Relaxed structures: F-43m InP(110) on I-42d CuGaS2(101)

4 cells of InP(110) on 3 of CuGaS2(101), with [1-11] along [1-3-1]; the film is strained by −0.4% and −4.4% in the plane and +1.5% along its normal. The learned potential PET-MAD placed the film on the substrate, for up to three pairs of terminations. DFT then relaxed up to 6 Å on each side of the interface, with the rest of the substrate held and the rest of the film rigid, and the same atoms of each slab alone.

The interface (30 Cu, 30 Ga, 44 In, 44 P and 60 S atoms), relaxed in r2SCAN+rVV10:
208
Lattice="7.9583 5.8653 0 -7.9583 5.8653 0 0 0 60.48" pbc="T T F"
S -6.631 5.031 7.359
S -1.326 5.031 7.359
S 3.98 5.031 7.359
S 1.266 2.735 8.347
S -1.387 8.601 8.347
S 3.919 8.601 8.347
Ga -5.686 6.636 8.485
Ga -0.381 6.636 8.485
Ga 4.925 6.636 8.485
Ga -2.661 4.394 9.039
Ga 2.645 4.394 9.039
Ga -0.008 10.259 9.039
S -3.904 6.236 9.768
S 1.401 6.236 9.768
S 6.707 6.236 9.768
Cu 0.099 2.175 10.228
Cu -2.554 8.04 10.228
Cu 2.752 8.04 10.228
S -1.339 3.873 10.869
S 3.967 3.873 10.869
S 1.314 9.738 10.869
Cu -5.339 5.646 11.45
Cu -0.033 5.646 11.45
Cu 5.272 5.646 11.45
S 1.327 1.569 12.062
S -1.326 7.435 12.062
S 3.98 7.435 12.062
Ga -2.653 3.332 12.651
Ga 2.653 3.332 12.651
Ga 0 9.197 12.651
S -3.982 5.098 13.243
S 1.324 5.098 13.243
S 6.629 5.098 13.243
Ga 0 0.999 13.834
Ga -2.653 6.865 13.834
Ga 2.653 6.865 13.834
S -1.326 2.767 14.428
S -3.979 8.632 14.428
S 1.326 8.632 14.428
Cu -5.306 4.532 15.017
Cu 0 4.532 15.017
Cu 5.306 4.532 15.017
S -6.629 6.298 15.609
S -1.324 6.298 15.609
S 3.982 6.298 15.609
Cu -2.653 2.199 16.2
Cu 2.653 2.199 16.2
Cu 0 8.065 16.2
S -3.979 3.964 16.79
S 1.326 3.964 16.79
S -1.326 9.83 16.79
Ga -2.653 5.732 17.383
Ga 2.653 5.732 17.383
Ga 0 11.597 17.383
S -1.329 1.633 17.975
S -3.982 7.498 17.975
S 1.324 7.498 17.975
Ga 0 3.399 18.566
Ga -2.653 9.264 18.566
Ga 2.653 9.264 18.566
S -6.632 5.166 19.16
S -1.326 5.166 19.16
S 3.979 5.166 19.16
Cu -5.306 6.931 19.749
Cu 0 6.932 19.749
Cu 5.306 6.931 19.749
S 1.329 2.832 20.341
S -1.324 8.698 20.341
S 3.982 8.698 20.341
Cu -2.653 4.599 20.932
Cu 2.653 4.599 20.932
Cu 0 10.464 20.932
S -3.979 6.364 21.521
S 1.326 6.364 21.521
S 6.632 6.364 21.521
Ga 0 2.266 22.115
Ga -2.653 8.131 22.115
Ga 2.653 8.131 22.115
S -1.329 4.032 22.707
S 3.977 4.032 22.707
S 1.324 9.898 22.707
Ga -5.306 5.798 23.298
Ga 0 5.798 23.298
Ga 5.306 5.799 23.298
S 1.326 1.701 23.892
S -1.326 7.566 23.892
S 3.979 7.566 23.892
Cu -2.653 3.466 24.481
Cu 2.653 3.466 24.481
Cu 0 9.331 24.481
S 1.343 5.248 25.049
S -3.967 5.226 25.063
S 6.654 5.251 25.057
Cu 0.014 1.148 25.69
Cu -2.601 6.957 25.698
Cu 2.717 6.974 25.72
S 1.313 8.706 26.223
S -3.915 8.76 26.184
S -1.354 2.894 26.259
Ga -5.313 4.613 26.8
Ga -0.02 4.656 26.78
Ga 5.348 4.655 26.83
S -6.592 6.406 27.427
S -1.364 6.355 27.528
S 4.072 6.452 27.5
Ga 2.714 2.317 27.944
Ga 0.006 8.143 28.024
Ga -2.584 2.369 28.141
S 1.449 4.16 28.429
S -4.112 4.033 28.648
S -1.218 10.002 28.561
Cu 2.381 6.165 28.909
Cu -7.701 5.76 29.342
Cu -2.715 5.76 29.294
S -3.971 7.688 29.725
S -1.059 1.88 29.752
S 1.09 7.624 29.968
Cu 1.988 9.701 30.009
Cu -2.782 9.493 30.08
Cu 0.268 3.569 30.25
P -6.785 5.27 31.515
P -2.775 5.134 31.575
P 5.082 5.002 31.759
P 1.047 4.764 31.911
In 2.991 6.294 32.015
In -0.741 6.49 32.014
In 6.986 6.556 32.017
In -4.75 6.65 31.956
In -2.785 3.781 33.729
In 1.16 9.712 33.698
P 3.126 8.119 33.769
P -0.806 8.163 33.888
In -2.865 9.613 33.941
P -0.879 2.175 34.017
P -4.809 8.057 34.028
In 1.131 3.651 34.118
P -6.797 5.095 35.957
P -2.8 5.091 35.957
P 5.089 5.156 36.039
In -0.857 6.702 35.995
In 3.144 6.757 35.963
In -0.84 0.742 36.083
P 1.16 5.209 36.08
In -4.794 6.601 36.076
P -0.837 2.215 38.129
In -2.827 3.744 38.129
In 1.152 3.744 38.129
P -4.816 8.08 38.129
P -0.837 8.08 38.129
P 3.142 8.08 38.129
In -2.827 9.609 38.129
In 1.152 9.609 38.129
In -0.837 0.811 40.241
P -6.806 5.147 40.241
P -2.827 5.147 40.241
P 1.153 5.147 40.241
P 5.132 5.147 40.241
In -4.816 6.676 40.241
In -0.837 6.676 40.241
In 3.142 6.676 40.241
P -0.837 2.215 42.352
In -2.827 3.744 42.353
In 1.152 3.744 42.353
P -4.816 8.08 42.352
P -0.837 8.08 42.352
P 3.142 8.08 42.352
In -2.827 9.609 42.353
In 1.152 9.609 42.353
In -0.837 0.811 44.465
P -6.806 5.147 44.464
P -2.827 5.147 44.464
P 1.153 5.147 44.464
P 5.132 5.147 44.464
In -4.816 6.676 44.465
In -0.837 6.676 44.465
In 3.142 6.676 44.465
P -0.837 2.215 46.576
In -2.827 3.744 46.576
In 1.152 3.744 46.576
P -4.816 8.08 46.576
P -0.837 8.08 46.576
P 3.142 8.08 46.576
In -2.827 9.609 46.576
In 1.152 9.609 46.576
In -0.836 0.788 48.649
In -4.815 6.653 48.649
In -0.836 6.653 48.649
In 3.144 6.653 48.649
P -6.805 5.115 48.712
P -2.826 5.115 48.712
P 1.153 5.115 48.712
P 5.132 5.115 48.712
P -0.836 2.209 50.76
P -4.816 8.075 50.76
P -0.836 8.075 50.76
P 3.143 8.075 50.76
In -2.826 3.739 50.886
In 1.153 3.739 50.886
In -2.826 9.604 50.886
In 1.153 9.604 50.886
In -4.818 6.251 52.456
In -0.839 6.251 52.456
In 3.14 6.251 52.456
In 7.119 6.251 52.456
P -2.828 4.956 53.153
P 1.151 4.956 53.153
P 5.13 4.956 53.153
P 1.151 10.821 53.153

The strained slab of F-43m InP(110) alone (44 In and 44 P atoms), relaxed in r2SCAN+rVV10:
88
Lattice="7.9583 5.8653 0 -7.9583 5.8653 0 0 0 35.84" pbc="T T F"
P -2.829 4.936 7.108
P 1.15 4.936 7.109
P 5.129 4.936 7.109
P 1.15 10.801 7.109
In -4.819 6.241 7.803
In -0.839 6.241 7.803
In 3.14 6.241 7.803
In 7.119 6.241 7.803
In -2.829 3.738 9.373
In 1.151 3.738 9.373
In -2.829 9.604 9.373
In 1.151 9.604 9.373
P -0.839 2.203 9.509
P -4.818 8.068 9.509
P -0.839 8.068 9.509
P 3.14 8.068 9.509
In -0.839 0.775 11.618
P -6.807 5.101 11.555
P -2.828 5.101 11.555
P 1.151 5.101 11.555
P 5.13 5.101 11.555
In -4.818 6.641 11.618
In -0.839 6.641 11.618
In 3.141 6.641 11.618
P -0.839 2.203 13.696
In -2.829 3.732 13.697
In 1.151 3.732 13.697
P -4.818 8.068 13.696
P -0.839 8.068 13.696
P 3.14 8.068 13.696
In -2.829 9.597 13.697
In 1.151 9.597 13.697
In -0.839 0.799 15.809
P -6.808 5.135 15.808
P -2.828 5.135 15.808
P 1.151 5.135 15.808
P 5.13 5.135 15.808
In -4.818 6.664 15.809
In -0.839 6.664 15.809
In 3.14 6.664 15.809
P -0.839 2.203 17.92
In -2.829 3.732 17.92
In 1.151 3.732 17.92
P -4.818 8.068 17.92
P -0.839 8.068 17.92
P 3.14 8.068 17.92
In -2.829 9.597 17.92
In 1.151 9.597 17.92
In -0.839 0.799 20.032
P -6.808 5.135 20.032
P -2.828 5.135 20.032
P 1.151 5.135 20.032
P 5.13 5.135 20.032
In -4.818 6.664 20.032
In -0.839 6.664 20.032
In 3.14 6.664 20.032
P -0.839 2.203 22.143
In -2.829 3.732 22.144
In 1.151 3.732 22.144
P -4.818 8.068 22.143
P -0.839 8.068 22.143
P 3.14 8.068 22.143
In -2.829 9.597 22.144
In 1.151 9.597 22.144
In -0.838 0.776 24.216
In -4.817 6.641 24.216
In -0.838 6.641 24.216
In 3.142 6.641 24.216
P -6.807 5.103 24.28
P -2.828 5.103 24.28
P 1.152 5.103 24.28
P 5.131 5.103 24.28
P -0.838 2.197 26.328
P -4.817 8.063 26.328
P -0.838 8.063 26.328
P 3.141 8.063 26.328
In -2.828 3.727 26.453
In 1.152 3.727 26.453
In -2.828 9.592 26.453
In 1.152 9.592 26.453
In -4.82 6.239 28.024
In -0.841 6.239 28.024
In 3.138 6.239 28.024
In 7.117 6.239 28.024
P -2.83 4.944 28.721
P 1.149 4.944 28.721
P 5.128 4.944 28.721
P 1.149 10.809 28.721

The interface (30 Cu, 30 Ga, 44 In, 44 P and 60 S atoms), relaxed in r2SCAN+rVV10:
208
Lattice="7.9583 5.8653 0 -7.9583 5.8653 0 0 0 60.48" pbc="T T F"
S -1.647 1.563 7.389
S -4.299 7.428 7.389
S 1.006 7.428 7.389
Cu -0.073 0.267 7.943
Cu -2.726 6.132 7.943
Cu 2.58 6.132 7.943
Cu -0.305 2.854 8.596
Cu -2.958 8.719 8.596
Cu 2.348 8.719 8.596
S -6.537 4.95 8.895
S -1.231 4.95 8.895
S 4.074 4.95 8.895
Ga -5.22 6.821 9.346
Ga 0.085 6.821 9.346
Ga 5.391 6.821 9.346
S 1.361 2.685 10.052
S -1.292 8.55 10.052
S 4.013 8.55 10.052
Ga -2.66 4.486 10.641
Ga 2.645 4.486 10.641
Ga -0.008 10.351 10.641
S -3.987 6.245 11.226
S 1.318 6.245 11.226
S 6.624 6.245 11.226
Cu 0.001 2.138 11.803
Cu -2.652 8.004 11.803
Cu 2.654 8.004 11.803
S -1.324 3.899 12.403
S 3.982 3.899 12.403
S 1.329 9.764 12.403
Cu -5.306 5.665 12.994
Cu 0 5.665 12.994
Cu 5.306 5.665 12.994
S 1.326 1.565 13.583
S -1.326 7.43 13.583
S 3.979 7.43 13.583
Ga -2.653 3.332 14.177
Ga 2.653 3.332 14.177
Ga 0 9.197 14.177
S -3.982 5.098 14.768
S 1.324 5.098 14.768
S 6.629 5.098 14.768
Ga 0 0.999 15.36
Ga -2.653 6.865 15.36
Ga 2.653 6.865 15.36
S -1.326 2.767 15.954
S -3.979 8.632 15.954
S 1.326 8.632 15.954
Cu -5.306 4.532 16.543
Cu 0 4.532 16.543
Cu 5.306 4.532 16.543
S -6.629 6.298 17.134
S -1.324 6.298 17.134
S 3.982 6.298 17.134
Cu -2.653 2.199 17.726
Cu 2.653 2.199 17.726
Cu 0 8.065 17.726
S -3.979 3.964 18.315
S 1.326 3.964 18.315
S -1.326 9.83 18.315
Ga -2.653 5.732 18.909
Ga 2.653 5.732 18.909
Ga 0 11.597 18.909
S -1.329 1.633 19.5
S -3.982 7.498 19.5
S 1.324 7.498 19.5
Ga 0 3.399 20.092
Ga -2.653 9.264 20.092
Ga 2.653 9.264 20.092
S -6.632 5.166 20.686
S -1.326 5.166 20.686
S 3.979 5.166 20.686
Cu -5.306 6.931 21.275
Cu 0 6.932 21.275
Cu 5.306 6.931 21.275
S 1.329 2.832 21.866
S -1.324 8.698 21.866
S 3.982 8.698 21.866
Cu -2.653 4.599 22.458
Cu 2.653 4.599 22.458
Cu 0 10.464 22.458
S -3.979 6.364 23.047
S 1.326 6.364 23.047
S 6.632 6.364 23.047
Ga 0 2.266 23.641
Ga -2.653 8.131 23.641
Ga 2.653 8.131 23.641
S -1.329 4.032 24.232
S 3.977 4.032 24.232
S 1.324 9.898 24.232
Ga -5.305 5.802 24.822
Ga -0.01 5.795 24.807
Ga 5.302 5.807 24.814
S 1.307 1.695 25.43
S -1.307 7.573 25.417
S 3.993 7.59 25.401
Cu 2.654 3.445 25.995
Cu 0.003 9.347 26.013
Cu -2.526 3.393 26.106
S -3.908 5.195 26.527
S 1.294 5.189 26.57
S 6.671 5.284 26.565
Cu 2.525 7.039 27.044
Cu -2.615 6.958 27.189
Cu -0.031 1.212 27.256
S -3.905 8.769 27.703
S 1.32 8.83 27.809
S -1.396 2.872 28.043
Ga -5.262 4.769 28.293
Ga 5.256 4.769 28.263
Ga 0.048 4.629 28.404
S 3.83 6.434 28.775
S -1.259 6.437 28.947
S -6.5 6.523 28.9
Ga 2.897 2.335 29.58
Ga 0.024 8.328 29.616
Ga -3.009 2.316 29.729
S 1.479 4.099 30.124
S -1.519 9.959 30.076
S -4.067 4.301 30.155
In -1.746 6.112 31.569
P -3.818 7.566 31.567
P 0.327 1.501 31.674
In 2.457 5.895 31.658
P 0.461 7.44 31.731
P 4.607 7.196 31.855
In -5.648 5.905 32.048
In 6.581 5.679 32.105
P -1.615 4.546 33.657
In -3.491 2.885 33.845
In 0.329 2.882 33.753
P 2.293 4.493 33.817
In -3.74 8.781 33.827
In 0.433 8.685 33.949
P -5.54 4.33 33.973
P -1.62 10.087 34.075
P 0.36 1.539 35.945
In -1.648 5.789 35.914
P -3.629 7.348 35.941
In -5.625 5.842 36.012
In 2.399 5.8 35.974
In 6.364 5.835 36.021
P 0.38 7.271 36.024
P 4.376 7.358 35.97
In -3.61 2.876 38.086
In 0.37 2.876 38.086
P -5.599 4.404 38.086
P -1.62 4.404 38.086
P 2.359 4.404 38.086
In -3.61 8.741 38.086
In 0.37 8.741 38.086
P -1.62 10.27 38.086
P 0.37 1.472 40.197
In -5.599 5.808 40.198
In -1.62 5.808 40.198
In 2.359 5.808 40.198
In 6.338 5.808 40.198
P -3.609 7.337 40.197
P 0.37 7.337 40.197
P 4.349 7.337 40.197
In -3.61 2.876 42.31
In 0.37 2.876 42.31
P -5.599 4.404 42.309
P -1.62 4.404 42.309
P 2.359 4.404 42.309
In -3.61 8.741 42.31
In 0.37 8.741 42.31
P -1.62 10.27 42.309
P 0.37 1.472 44.421
In -5.599 5.808 44.421
In -1.62 5.808 44.421
In 2.359 5.808 44.421
In 6.338 5.808 44.421
P -3.609 7.337 44.421
P 0.37 7.337 44.421
P 4.349 7.337 44.421
In -3.61 2.876 46.533
In 0.37 2.876 46.533
P -5.599 4.404 46.533
P -1.62 4.404 46.533
P 2.359 4.404 46.533
In -3.61 8.741 46.533
In 0.37 8.741 46.533
P -1.62 10.27 46.533
In -5.598 5.832 48.606
In -1.618 5.832 48.606
In 2.361 5.832 48.606
In 6.34 5.832 48.606
P 0.37 1.504 48.669
P -3.609 7.37 48.669
P 0.37 7.37 48.669
P 4.35 7.369 48.669
P -5.598 4.41 50.717
P -1.619 4.41 50.717
P 2.36 4.41 50.717
P -1.619 10.275 50.717
In -3.609 2.881 50.842
In 0.371 2.881 50.842
In -3.608 8.746 50.842
In 0.371 8.746 50.842
In -5.601 6.233 52.413
In -1.622 6.233 52.413
In 2.357 6.233 52.413
In 6.336 6.233 52.413
P 0.368 1.663 53.11
P -3.611 7.529 53.11
P 0.368 7.529 53.11
P 4.347 7.529 53.11
